Relaxed crystal structures

CaP2N4 (I-4), relaxed in r2SCAN:
{"group": "I-4", "cell": {"a": 4.964, "c": 6.83}, "sites": [["Ca", "2a", 0, 0, 0], ["P", "2b", 0, 0, 0.5], ["P", "2d", 0, 0.5, 0.75], ["N", "8g", 0.3731, 0.2548, 0.1308]]}

CaSc2ON2 (I4/mmm), relaxed in r2SCAN:
{"group": "I4/mmm", "cell": {"a": 3.234, "c": 13.965}, "sites": [["Ca", "2a", 0, 0, 0], ["O", "2b", 0, 0, 0.5], ["N", "4e", 0, 0, 0.1736], ["Sc", "4e", 0, 0, 0.3284]]}

CaMgPN3 (Cc), relaxed in r2SCAN:
{"group": "Cc", "cell": {"a": 10.122, "b": 5.862, "c": 4.912, "beta": 90.18}, "sites": [["Ca", "4a", 0, 0.3158, 0.52], ["P", "4a", 0.1677, 0.1556, 0.0498], ["Mg", "4a", 0.8205, 0.1607, 0.0448], ["N", "4a", 0.1904, 0.0957, 0.3868], ["N", "4a", 0.7841, 0.1733, 0.4635], ["N", "4a", 0.0183, 0.2572, 1.0127]]}

CaSi2CN2 (Cc), relaxed in r2SCAN:
{"group": "Cc", "cell": {"a": 9.529, "b": 5.715, "c": 5.081, "beta": 93.63}, "sites": [["Ca", "4a", 0, 0.3259, 0.52], ["Si", "4a", 0.1655, 0.1558, 0.0445], ["Si", "4a", 0.8146, 0.1521, 0.0434], ["N", "4a", 0.2066, 0.1163, 0.3901], ["C", "4a", 0.7684, 0.1271, 0.3865], ["N", "4a", -0.0109, 0.2362, 0.0107]]}

CaSi2CN2 (P21), relaxed in r2SCAN:
{"group": "P2_1", "cell": {"a": 5.733, "b": 5.073, "c": 5.372, "beta": 118.11}, "sites": [["Ca", "2a", 0.3195, 0.52, 0.3369], ["Si", "2a", 0.3322, 0.0454, 0.9796], ["Si", "2a", 0.9763, 0.0467, 0.3252], ["C", "2a", 0.3423, 0.3924, 0.8945], ["N", "2a", 0.9112, 0.3912, 0.3401], ["N", "2a", 0.2303, 0.0106, 0.2405]]}

CaSi2CN2 (Cm), relaxed in r2SCAN:
{"group": "Cm", "cell": {"a": 5.725, "b": 9.498, "c": 5.082, "beta": 90.14}, "sites": [["Ca", "2a", 0.326, 0, 0.52], ["Ca", "2a", 0.6764, 0, 0.036], ["Si", "4b", 0.1475, 0.1754, 0.0513], ["Si", "4b", 0.8378, 0.1758, 0.5521], ["C", "4b", 0.1129, 0.2191, 0.3952], ["N", "4b", 0.8714, 0.2203, 0.8971], ["N", "2a", 0.2241, 0, -0.0059], ["N", "2a", 0.7534, 0, 0.5486]]}

CaSi2CN2 (Cc), relaxed in r2SCAN:
{"group": "Cc", "cell": {"a": 5.644, "b": 9.692, "c": 5.276, "beta": 106.23}, "sites": [["Ca", "4a", 0, 0.0852, 0], ["Si", "4a", -0.0046, 0.4135, -0.0213], ["Si", "4a", -0.033, 0.7405, -0.0307], ["N", "4a", 0.4383, 0.0752, 0.1226], ["C", "4a", 0.304, 0.7912, 0.1018], ["N", "4a", 0.3033, 0.3714, 0.0703]]}

CaSi2CN2 (Cmc21), relaxed in r2SCAN:
{"group": "Cmc2_1", "cell": {"a": 10.053, "b": 5.477, "c": 4.985}, "sites": [["Ca", "4a", 0, 0.2985, 0.52], ["Si", "8b", 0.1715, 0.1585, 0.054], ["N", "8b", 0.2208, 0.1249, 0.4014], ["C", "4a", 0, 0.2294, 0.0206]]}

CaAlSiN3 (P21), relaxed in r2SCAN:
{"group": "P2_1", "cell": {"a": 5.662, "b": 5.043, "c": 5.689, "beta": 120.33}, "sites": [["Ca", "2a", 0.3154, 0.52, 0.3095], ["Si", "2a", 0.3334, 0.0478, 0.9833], ["Al", "2a", 0.9845, 0.0514, 0.3317], ["N", "2a", 0.3541, 0.3896, 0.9214], ["N", "2a", 0.9097, 0.4141, 0.3261], ["N", "2a", 0.2561, 0.014, 0.2395]]}

CaP2N4 (Ama2), relaxed in r2SCAN:
{"group": "Ama2", "cell": {"a": 8.018, "b": 8.334, "c": 4.829}, "sites": [["Ca", "4b", 0.25, 0.0083, 0], ["P", "8c", 0.0586, 0.3346, 0.0114], ["N", "4a", 0, 0, 0.6678], ["N", "4b", 0.25, 0.3405, 0.8952], ["N", "8c", 0.0566, 0.191, 0.2388]]}

CaAlSiN3 (Pc), relaxed in r2SCAN:
{"group": "Pc", "cell": {"a": 5.606, "b": 5.526, "c": 5.082, "beta": 116.7}, "sites": [["Ca", "2a", 0, 0.2569, 0.52], ["Si", "2a", 0.3447, 0.172, 0.2078], ["Al", "2a", 0.642, 0.6808, 0.3644], ["N", "2a", 0.4142, 0.1048, 0.5756], ["N", "2a", 0.5649, 0.6258, 0.682], ["N", "2a", 0.0088, 0.2489, 0.0178]]}
